Relaxed structures from a DFT study of interstitial H next to interstitial O in SiO2 (P3221)

They can include metastable forms, forms that only their symmetry keeps from distorting, and reference structures, such as a clean host or a free molecule. Many lattices were held, and may come from another functional. Learned potentials proposed many of the starting structures, and made any amorphous part.

A supercell with the defect (1 H, 49 O and 24 Si atoms, charge +1), relaxed in r2SCAN:
74
Lattice="0 -8.5203 -5.416 0 8.5203 -5.416 9.8384 0 -5.416" pbc="T T T"
O 8.183 0.589 -13.773
O 6.285 -1.157 -13.27
O 8.682 3.128 -13.273
Si 9.69 -4.253 -12.678
Si 9.651 4.259 -12.657
Si 7.224 -0.021 -12.614
O 6.274 1.135 -12.01
O 8.737 5.434 -12.037
O 8.842 -3.121 -11.919
O 3.465 -0.612 -11.48
O 8.138 -0.637 -11.431
O 5.589 3.61 -11.421
Si 8.67 6.521 -10.853
Si 3.841 -2.049 -10.806
Si 8.719 -1.988 -10.775
Si 6.196 2.24 -10.835
O 7.696 -6.099 -10.219
O 5.298 -1.867 -10.172
O 2.829 2.499 -10.171
O 7.661 2.54 -10.244
O 2.759 -2.444 -9.683
O 7.662 6.051 -9.697
O 7.754 -2.531 -9.594
O 5.254 1.687 -9.635
O 0.312 1.814 -9.609
Si 8.627 2.051 -9.051
Si 8.651 -6.531 -8.993
Si 6.276 -2.345 -8.984
Si 1.291 -2.232 -9.049
Si 3.813 1.959 -8.979
Si 6.204 6.267 -9.037
O 5.752 -3.731 -8.353
O 0.767 -3.628 -8.436
O 3.218 0.593 -8.378
O 8.029 0.684 -8.403
O 5.693 4.873 -8.414
O 3.752 -5.371 -7.863
O 1.332 -1.136 -7.865
O 8.677 3.2 -7.91
O 6.265 -1.211 -7.826
O 3.864 3.082 -7.83
Si 4.738 -4.268 -7.212
Si 2.265 0.003 -7.207
Si 7.132 0.001 -7.243
Si 4.798 4.249 -7.224
O 3.835 -3.065 -6.634
O 1.324 1.159 -6.597
O 3.842 5.373 -6.569
H 9.519 0.276 -6.522
O 6.192 1.09 -6.535
O 1.488 -7.564 -6.341
O 0.856 -4.962 -6.183
O 8.194 -0.587 -6.123
O 5.761 3.65 -6.073
O 0.747 3.663 -6.071
O 3.183 -0.601 -6.021
Si 3.755 -1.989 -5.435
Si 1.257 2.274 -5.429
Si 6.211 2.254 -5.409
Si 1.342 -6.17 -5.282
O 5.204 -1.73 -4.777
O 2.725 2.511 -4.799
O 0.293 6.804 -4.81
O 0.326 -1.678 -4.699
O 2.772 -2.558 -4.276
O 0.254 1.786 -4.259
O 5.206 1.823 -4.221
Si 1.333 -2.304 -3.607
Si 3.732 2.059 -3.632
O 0.753 -3.689 -3.019
O 3.212 0.659 -2.989
O 1.509 -1.261 -2.359
Si 2.509 -0.144 -1.824
O 0.191 0.985 -1.594

A supercell with the defect (1 H, 49 O and 24 Si atoms, charge +1), relaxed in HSE06:
74
Lattice="0 -8.5203 -5.416 0 8.5203 -5.416 9.8384 0 -5.416" pbc="T T T"
O 8.193 0.599 -13.767
O 6.295 -1.142 -13.278
O 8.689 3.136 -13.282
Si 9.702 -4.256 -12.675
Si 9.655 4.258 -12.654
Si 7.238 -0.02 -12.615
O 6.296 1.129 -11.997
O 8.742 5.426 -12.028
O 8.857 -3.139 -11.901
O 3.463 -0.623 -11.48
O 8.151 -0.653 -11.447
O 5.588 3.598 -11.431
Si 8.667 6.521 -10.857
Si 3.836 -2.055 -10.803
Si 8.718 -1.997 -10.774
Si 6.197 2.239 -10.833
O 7.681 -6.099 -10.206
O 5.281 -1.866 -10.153
O 2.82 2.484 -10.167
O 7.649 2.559 -10.23
O 2.743 -2.45 -9.697
O 7.643 6.065 -9.716
O 7.739 -2.53 -9.607
O 5.246 1.686 -9.646
O 0.3 1.817 -9.624
Si 8.619 2.056 -9.05
Si 8.648 -6.525 -8.995
Si 6.272 -2.342 -8.981
Si 1.287 -2.228 -9.049
Si 3.814 1.963 -8.981
Si 6.199 6.281 -9.037
O 0.769 -3.615 -8.424
O 3.232 0.604 -8.362
O 8.009 0.699 -8.406
O 5.7 4.89 -8.404
O 5.758 -3.725 -8.346
O 3.753 -5.354 -7.873
O 1.344 -1.125 -7.879
O 8.694 3.201 -7.912
O 6.275 -1.212 -7.825
O 3.873 3.096 -7.848
Si 4.743 -4.266 -7.213
Si 2.273 0.004 -7.207
Si 7.138 0 -7.245
Si 4.807 4.25 -7.227
O 3.849 -3.066 -6.628
O 1.332 1.154 -6.592
O 3.854 5.365 -6.559
H 9.527 0.272 -6.538
O 6.198 1.072 -6.517
O 1.476 -7.572 -6.35
O 0.871 -4.973 -6.193
O 8.213 -0.591 -6.144
O 0.744 3.649 -6.075
O 5.766 3.633 -6.089
O 3.178 -0.611 -6.024
Si 3.748 -1.993 -5.433
Si 6.205 2.247 -5.408
Si 1.246 2.265 -5.427
Si 1.341 -6.179 -5.286
O 5.182 -1.722 -4.758
O 2.703 2.507 -4.783
O 0.28 6.802 -4.799
O 0.312 -1.68 -4.684
O 2.755 -2.568 -4.292
O 0.233 1.775 -4.273
O 5.188 1.83 -4.231
Si 1.33 -2.304 -3.606
Si 3.725 2.068 -3.629
O 0.757 -3.68 -3.005
O 3.222 0.674 -2.968
O 1.525 -1.256 -2.37
Si 2.518 -0.144 -1.822
O 0.213 0.975 -1.591

A supercell with the defect (1 H, 49 O and 24 Si atoms, charge +1), relaxed in PBEsol:
74
Lattice="0 -8.5203 -5.416 0 8.5203 -5.416 9.8384 0 -5.416" pbc="T T T"
O 8.173 0.565 -13.789
O 8.66 3.114 -13.25
O 6.267 -1.177 -13.246
Si 9.681 -4.25 -12.682
Si 9.642 4.26 -12.661
Si 7.211 -0.023 -12.61
O 8.723 5.451 -12.057
O 6.251 1.146 -12.027
O 8.826 -3.102 -11.94
O 3.468 -0.586 -11.466
O 8.132 -0.612 -11.409
O 5.59 3.634 -11.402
Si 8.681 6.528 -10.851
Si 3.85 -2.037 -10.806
Si 8.724 -1.979 -10.775
Si 6.201 2.247 -10.834
O 7.685 2.543 -10.265
O 7.712 -6.088 -10.233
O 5.323 -1.851 -10.187
O 2.842 2.502 -10.186
O 2.784 -2.451 -9.664
O 7.682 6.046 -9.682
O 7.776 -2.543 -9.578
O 5.274 1.683 -9.617
O 0.324 1.801 -9.587
Si 8.637 2.045 -9.052
Si 8.648 -6.539 -8.99
Si 6.283 -2.354 -8.983
Si 1.301 -2.238 -9.046
Si 3.815 1.953 -8.979
Si 6.208 6.259 -9.035
O 0.771 -3.649 -8.452
O 5.747 -3.754 -8.374
O 3.222 0.569 -8.394
O 8.03 0.666 -8.419
O 5.691 4.847 -8.434
O 8.653 3.199 -7.903
O 3.735 -5.389 -7.839
O 6.258 -1.23 -7.803
O 1.318 -1.149 -7.844
O 3.841 3.072 -7.812
Si 4.731 -4.269 -7.212
Si 2.262 0.004 -7.205
Si 7.128 0.001 -7.243
Si 4.789 4.249 -7.225
O 3.822 -3.051 -6.653
O 1.315 1.178 -6.617
O 3.83 5.392 -6.588
H 9.477 0.286 -6.522
O 6.175 1.099 -6.548
O 1.469 -7.565 -6.347
O 0.85 -4.944 -6.169
O 8.207 -0.56 -6.109
O 0.748 3.691 -6.058
O 5.753 3.669 -6.054
O 3.182 -0.579 -6.001
Si 3.76 -1.982 -5.434
Si 1.266 2.288 -5.432
Si 6.211 2.26 -5.406
Si 1.339 -6.17 -5.279
O 5.223 -1.718 -4.791
O 2.749 2.532 -4.817
O 0.317 6.813 -4.822
O 0.346 -1.664 -4.716
O 2.792 -2.572 -4.262
O 0.279 1.782 -4.246
O 5.224 1.808 -4.2
Si 1.336 -2.315 -3.609
Si 3.734 2.052 -3.631
O 0.744 -3.714 -3.046
O 3.194 0.638 -3.015
O 1.493 -1.285 -2.337
Si 2.498 -0.149 -1.824
O 0.18 0.995 -1.605

A supercell with the defect (1 H, 49 O and 24 Si atoms, charge +1), relaxed in RPBE:
74
Lattice="0 -8.5203 -5.416 0 8.5203 -5.416 9.8384 0 -5.416" pbc="T T T"
O 8.176 0.548 -13.805
O 6.254 -1.186 -13.237
O 8.651 3.104 -13.237
Si 9.663 -4.245 -12.682
Si 9.639 4.259 -12.658
Si 7.204 -0.021 -12.615
O 8.708 5.452 -12.063
O 8.795 -3.085 -11.96
O 6.236 1.16 -12.049
O 3.477 -0.579 -11.463
O 8.127 -0.588 -11.396
O 5.593 3.655 -11.392
Si 3.849 -2.041 -10.805
Si 8.72 -1.969 -10.777
Si 6.202 2.254 -10.841
Si 8.673 6.525 -10.846
O 7.695 2.55 -10.281
O 7.736 -6.08 -10.247
O 5.335 -1.854 -10.206
O 2.858 2.547 -10.18
O 7.697 6.018 -9.659
O 2.792 -2.457 -9.648
O 7.787 -2.546 -9.566
O 5.282 1.674 -9.618
O 0.347 1.798 -9.57
Si 8.634 2.038 -9.056
Si 8.657 -6.544 -8.989
Si 6.282 -2.36 -8.986
Si 1.297 -2.244 -9.044
Si 3.819 1.948 -8.976
Si 6.21 6.248 -9.034
O 0.764 -3.665 -8.463
O 5.744 -3.771 -8.386
O 3.209 0.552 -8.421
O 8.021 0.646 -8.438
O 5.678 4.83 -8.444
O 8.633 3.19 -7.895
O 3.725 -5.407 -7.825
O 1.298 -1.159 -7.829
O 6.228 -1.232 -7.803
O 3.839 3.044 -7.78
Si 4.724 -4.271 -7.213
Si 2.255 0.003 -7.21
Si 7.113 -0.002 -7.246
Si 4.783 4.243 -7.217
O 3.805 -3.046 -6.668
O 6.162 1.117 -6.565
O 1.304 1.184 -6.625
O 3.804 5.385 -6.592
H 9.506 0.301 -6.488
O 1.496 -7.538 -6.351
O 0.838 -4.909 -6.145
O 8.172 -0.563 -6.087
O 3.19 -0.564 -6.001
O 0.757 3.707 -6.049
O 5.766 3.694 -6.038
Si 3.766 -1.977 -5.441
Si 1.272 2.293 -5.43
Si 6.224 2.269 -5.408
Si 1.349 -6.141 -5.267
O 5.241 -1.715 -4.806
O 2.765 2.538 -4.825
O 0.322 6.82 -4.831
O 0.356 -1.658 -4.73
O 2.805 -2.577 -4.258
O 0.289 1.777 -4.236
O 5.247 1.804 -4.191
Si 1.34 -2.319 -3.614
Si 3.746 2.043 -3.633
O 0.745 -3.726 -3.056
O 3.21 0.611 -3.039
O 1.488 -1.29 -2.331
Si 2.508 -0.154 -1.831
O 0.177 1 -1.586
